Relaxed crystal structures

K6AlVO6 (Cm), relaxed in r2SCAN+U:
{"group": "Cm", "cell": {"a": 7.103, "b": 10.967, "c": 6.45, "beta": 100.87}, "sites": [["K", "4b", 0, 0.2621, 0], ["K", "4b", 0.009, 0.1912, 0.507], ["K", "2a", 0.6401, 0, 0.3596], ["K", "2a", 0.3785, 0, 0.6567], ["V", "2a", 0.1775, 0, 0.14], ["Al", "2a", 0.8327, 0, 0.8516], ["O", "2a", 0.0829, 0, 0.828], ["O", "2a", 0.8981, 0, 0.1368], ["O", "4b", 0.2986, 0.1341, 0.2721], ["O", "4b", 0.7143, 0.1321, 0.7407]]}

K2FeV2O7 (P-421m), relaxed in r2SCAN+U:
{"group": "P-42_1m", "cell": {"a": 8.623, "c": 5.464}, "sites": [["K", "4e", 0.3378, 0.1622, 0.5103], ["Fe", "2a", 0, 0, 0], ["V", "4e", 0.1394, 0.3606, 0.9573], ["O", "2c", 0.5, 0, 0.1531], ["O", "4e", 0.1406, 0.3594, 0.259], ["O", "8f", 0.0891, 0.1844, 0.8386]]}

K2ZnV2O7 (C2/c), relaxed in r2SCAN+U:
{"group": "C2/c", "cell": {"a": 8.79, "b": 10.999, "c": 8.85, "beta": 112.55}, "sites": [["K", "8f", 0.2153, 0.038, 0.9814], ["Zn", "4e", 0, 0.2592, 0.25], ["V", "8f", 0.1142, 0.2927, 0.635], ["O", "4e", 0, 0.3506, 0.75], ["O", "8f", 0.3125, 0.3435, 0.7286], ["O", "8f", 0.1058, 0.1433, 0.6296], ["O", "8f", 0.0318, 0.3542, 0.4433]]}
